Relaxed surfaces of IrAl2O6 (P-31m)

Miller indices refer to the conventional cell with roughly a = 4.8 Å, c = 4.3 Å. A slab's termination, or an adsorbate's site, needn't be the most stable one. Unless it was free, the lattice is the bulk crystal's, which may come from another functional.

A (0001) slab (12 Al, 6 Ir and 36 O atoms), relaxed in r2SCAN:
54
Lattice="4.7852 0 0 0 8.2928 0 0 0 26.8616" pbc="T T F"
O 0.722 1.357 8.09
O 3.207 2.843 8.092
O 0.856 4.094 8.092
O 3.115 5.504 8.09
O 0.814 6.989 8.092
O 3.248 8.24 8.092
Al 0 2.763 8.94
Al 2.393 6.909 8.94
Ir 4.785 0 9.071
Ir 2.392 4.147 9.07
O 4.003 1.528 10.248
O 1.463 2.703 10.247
O 1.61 5.675 10.248
O 3.856 6.849 10.248
O 4.106 4.061 10.251
O 1.713 8.207 10.251
Al 2.394 1.382 11.215
Al 0.001 5.528 11.215
Al 0.001 2.765 11.526
Al 2.394 6.911 11.526
O 3.198 0.047 12.329
O 0.836 1.356 12.332
O 3.147 2.744 12.332
O 0.806 4.194 12.329
O 3.229 5.503 12.332
O 0.755 6.89 12.332
Ir 0.003 0 13.431
Ir 2.396 4.146 13.431
O 4.037 1.403 14.53
O 1.562 2.79 14.529
O 3.986 4.099 14.533
O 1.644 5.549 14.53
O 3.955 6.937 14.529
O 1.593 8.245 14.533
Al 2.397 1.381 15.335
Al 0.005 5.528 15.335
Al 0.005 2.764 15.646
Al 2.397 6.911 15.646
O 3.078 0.085 16.61
O 0.935 1.444 16.614
O 3.181 2.618 16.614
O 0.685 4.232 16.61
O 3.328 5.59 16.614
O 0.788 6.764 16.614
Ir 0.006 0 17.791
Ir 2.399 4.146 17.791
Al 2.398 1.383 17.922
Al 0.006 5.529 17.922
O 1.543 0.053 18.769
O 3.977 1.304 18.77
O 1.676 2.789 18.771
O 3.935 4.199 18.77
O 1.584 5.45 18.77
O 4.069 6.935 18.771

A (0001) slab (12 Al, 6 Ir and 36 O atoms), relaxed in r2SCAN with the first 18 atoms held:
54
Lattice="4.7852 0 0 0 8.2928 0 0 0 25.7755" pbc="T T F"
O 1.6 0 11.346
O 3.989 1.388 11.341
O 1.596 2.759 11.341
O 3.992 4.146 11.346
O 1.596 5.534 11.341
O 3.989 6.905 11.341
Al 2.395 1.382 12.345
Al 0.002 2.764 12.345
Al 0.002 5.528 12.345
Al 2.395 6.911 12.345
O 3.19 0 13.344
O 0.801 1.388 13.349
O 3.193 2.759 13.349
O 0.798 4.146 13.344
O 3.193 5.534 13.349
O 0.801 6.905 13.349
Ir 0.003 0 14.435
Ir 2.396 4.146 14.435
O 1.686 0 7.135
O 3.945 1.442 7.145
O 1.552 2.704 7.145
O 4.079 4.146 7.135
O 1.552 5.589 7.145
O 3.945 6.85 7.145
Al 2.386 1.383 8.101
Al 4.779 2.763 8.101
Al 4.779 5.53 8.101
Al 2.386 6.909 8.101
O 3.241 0 9.133
O 0.771 1.342 9.138
O 3.163 2.804 9.138
O 0.849 4.146 9.133
O 3.163 5.489 9.138
O 0.771 6.951 9.138
Ir 0 0 10.24
Ir 2.393 4.146 10.24
O 1.591 0 15.59
O 3.997 1.378 15.586
O 1.605 2.768 15.586
O 3.983 4.146 15.59
O 1.605 5.524 15.586
O 3.997 6.915 15.586
Al 2.399 1.378 16.48
Al 0.006 2.768 16.48
Al 0.006 5.525 16.48
Al 2.399 6.914 16.48
O 3.007 0 17.695
O 0.894 1.552 17.695
O 3.286 2.594 17.695
O 0.615 4.146 17.695
O 3.286 5.699 17.695
O 0.894 6.741 17.695
Ir 0.018 0 18.206
Ir 2.411 4.146 18.206

A (10-11) slab (8 Al, 4 Ir and 24 O atoms), relaxed in r2SCAN:
36
Lattice="4.7852 0 0 -2.3911 5.8881 0 0 0 26.652" pbc="T T F"
O 0.689 3.21 7.227
O 3.14 2.099 8.097
O -0.857 4.887 8.53
Al 2.266 0.704 8.712
Ir -0.094 2.99 8.752
O 0.6 1.147 8.94
Al 2.428 5.401 9.535
O 1.585 3.776 9.63
O 3.226 0.26 10.129
O -0.794 2.787 10.601
O -1.59 5.141 11.136
Al 2.38 3.446 11.315
O 1.588 1.779 11.606
Ir 2.403 0.031 11.91
O 0.804 4.17 12.081
Al -0.007 2.488 12.295
O 3.994 0.82 12.648
O 3.186 3.21 13.02
O -0.787 5.743 13.638
O 0.796 2.244 14.01
Al 0.012 0.577 14.362
O 1.595 4.783 14.576
Ir 2.388 3.034 14.748
O 3.202 1.285 15.052
Al 0.019 5.507 15.342
O -0.796 3.811 15.522
O 0.799 0.278 16.056
O 1.564 2.804 16.528
O 0.814 5.177 17.027
Al -0.029 3.552 17.122
O -0.595 1.918 17.717
Ir 0.099 0.075 17.906
Al 2.525 2.36 17.946
O -1.529 4.065 18.128
O 1.65 0.966 18.56
O 1.71 5.742 19.431

A (11-22) slab (28 Al, 14 Ir and 84 O atoms), relaxed in r2SCAN:
126
Lattice="8.2928 0 0 0 12.7105 0 0 0 26.4488" pbc="T T F"
O 1.363 0.402 7.252
O 6.93 0.402 7.252
O 1.363 6.757 7.252
O 6.93 6.757 7.252
O 0 2.422 8.171
O 0 8.777 8.171
Ir 0 0.377 8.345
Ir 0 6.733 8.345
O 0 4.758 8.478
O 0 11.114 8.478
O 2.835 4.299 8.605
O 5.458 4.299 8.605
O 2.835 10.654 8.605
O 5.458 10.654 8.605
Al 1.282 3.591 8.81
Al 7.01 3.591 8.81
Al 1.282 9.947 8.81
Al 7.01 9.947 8.81
O 4.146 0.129 9.734
O 4.146 6.484 9.734
O 1.396 0.209 9.83
O 6.897 0.209 9.83
O 1.396 6.564 9.83
O 6.897 6.564 9.83
Ir 4.146 4.539 9.947
Ir 4.146 10.895 9.947
O 4.146 2.515 10.043
O 4.146 8.87 10.043
Al 2.764 1.356 10.219
Al 5.529 1.356 10.219
Al 2.764 7.712 10.219
Al 5.529 7.712 10.219
O 1.459 2.681 10.325
O 6.834 2.681 10.325
O 1.459 9.036 10.325
O 6.834 9.036 10.325
O 0 4.678 11.342
O 0 11.033 11.342
O 2.789 4.666 11.359
O 5.504 4.666 11.359
O 2.789 11.021 11.359
O 5.504 11.021 11.359
Al 1.369 5.913 11.606
Al 6.924 5.913 11.606
Al 1.369 12.268 11.606
Al 6.924 12.268 11.606
Ir 0 2.742 11.703
Ir 0 9.098 11.703
O 0 0.824 11.906
O 2.748 0.8 11.915
O 5.544 0.8 11.915
O 0 7.179 11.906
O 2.748 7.156 11.915
O 5.544 7.156 11.915
O 1.394 2.879 13.025
O 4.146 2.877 12.972
O 6.899 2.879 13.025
O 1.394 9.234 13.025
O 4.146 9.232 12.972
O 6.899 9.234 13.025
Ir 4.146 0.949 13.224
Al 2.78 4.127 13.224
Al 5.513 4.127 13.224
Ir 4.146 7.304 13.224
Al 2.78 10.482 13.224
Al 5.513 10.482 13.224
O 1.394 5.374 13.423
O 6.899 5.374 13.423
O 1.394 11.73 13.423
O 6.899 11.73 13.423
O 4.146 5.377 13.477
O 4.146 11.732 13.477
O 0 1.074 14.543
O 2.748 1.098 14.534
O 5.544 1.098 14.534
O 0 7.429 14.543
O 2.748 7.453 14.534
O 5.544 7.453 14.534
Ir 0 5.511 14.746
Ir 0 11.866 14.746
Al 1.369 2.34 14.843
Al 6.924 2.34 14.843
Al 1.369 8.695 14.843
Al 6.924 8.695 14.843
O 0 3.575 15.107
O 2.789 3.587 15.09
O 5.504 3.587 15.09
O 0 9.931 15.107
O 2.789 9.942 15.09
O 5.504 9.942 15.09
O 1.459 5.573 16.124
O 6.834 5.573 16.124
O 1.459 11.928 16.124
O 6.834 11.928 16.124
Al 2.764 0.542 16.23
Al 5.529 0.542 16.23
Al 2.764 6.897 16.23
Al 5.529 6.897 16.23
O 4.146 5.738 16.406
O 4.146 12.094 16.406
Ir 4.146 3.714 16.502
Ir 4.146 10.069 16.502
O 1.396 1.689 16.619
O 6.897 1.689 16.619
O 1.396 8.045 16.619
O 6.897 8.045 16.619
O 4.146 1.769 16.715
O 4.146 8.124 16.715
Al 1.282 4.662 17.638
Al 7.01 4.662 17.638
Al 1.282 11.017 17.638
Al 7.01 11.017 17.638
O 2.835 3.955 17.844
O 5.458 3.955 17.844
O 2.835 10.31 17.844
O 5.458 10.31 17.844
O 0 3.495 17.971
O 0 9.85 17.971
Ir 0 1.521 18.104
Ir 0 7.876 18.104
O 0 5.831 18.277
O 0 12.187 18.277
O 1.363 1.496 19.197
O 6.93 1.496 19.197
O 1.363 7.851 19.197
O 6.93 7.851 19.197

A (11-20) slab (20 Al, 10 Ir and 60 O atoms), relaxed in r2SCAN:
90
Lattice="8.2928 0 0 0 8.3611 0 0 0 25.4865" pbc="T T F"
O 4.146 2.622 6.968
O 4.146 6.802 6.968
O 1.345 3.188 7.179
O 6.948 3.188 7.179
O 1.345 7.369 7.179
O 6.948 7.369 7.179
Al 2.781 2.226 7.945
Al 5.511 2.226 7.945
Al 2.781 6.406 7.945
Al 5.511 6.406 7.945
Ir 0 4.112 8.013
Ir 0 8.292 8.013
O 1.421 1.16 8.679
O 6.872 1.16 8.679
O 1.421 5.34 8.679
O 6.872 5.34 8.679
O 4.146 1.022 8.793
O 4.146 5.203 8.793
O 0 3.149 9.605
O 2.756 3.1 9.56
O 5.536 3.1 9.56
O 0 7.33 9.605
O 2.756 7.281 9.56
O 5.536 7.281 9.56
Al 1.418 2.057 10.342
Al 6.875 2.057 10.342
Al 1.418 6.238 10.342
Al 6.875 6.238 10.342
Ir 4.146 0.005 10.361
Ir 4.146 4.186 10.361
O 0 1.095 11.11
O 0 5.275 11.11
O 2.754 1.073 11.162
O 5.539 1.073 11.162
O 2.754 5.253 11.163
O 5.539 5.253 11.163
O 1.381 3.085 11.939
O 6.912 3.085 11.939
O 1.381 7.266 11.939
O 6.912 7.266 11.939
O 4.146 3.079 11.961
O 4.146 7.259 11.961
Al 2.771 2.087 12.743
Al 5.522 2.087 12.743
Ir 0 4.177 12.743
Al 2.771 6.267 12.743
Al 5.522 6.267 12.743
Ir 0 8.358 12.743
O 1.381 1.088 13.547
O 4.146 1.095 13.526
O 6.912 1.088 13.547
O 1.381 5.269 13.547
O 4.146 5.276 13.526
O 6.912 5.269 13.547
O 2.754 3.101 14.324
O 5.539 3.101 14.324
O 2.754 7.281 14.324
O 5.539 7.281 14.324
O 0 3.079 14.376
O 0 7.26 14.376
Al 1.418 2.116 15.145
Al 6.875 2.116 15.145
Ir 4.146 4.168 15.125
Al 1.418 6.297 15.145
Al 6.875 6.297 15.145
Ir 4.146 8.349 15.125
O 0 1.024 15.881
O 2.756 1.074 15.926
O 5.536 1.074 15.926
O 0 5.205 15.881
O 2.756 5.254 15.926
O 5.536 5.254 15.926
O 4.146 3.152 16.694
O 4.146 7.332 16.694
O 1.421 3.014 16.808
O 6.872 3.014 16.808
O 1.421 7.194 16.808
O 6.872 7.194 16.808
Ir 0 0.062 17.474
Al 2.781 1.948 17.542
Al 5.511 1.948 17.542
Ir 0 4.243 17.474
Al 2.781 6.129 17.541
Al 5.511 6.129 17.541
O 1.345 0.986 18.308
O 6.948 0.986 18.308
O 1.345 5.166 18.308
O 6.948 5.166 18.308
O 4.146 1.552 18.518
O 4.146 5.732 18.518
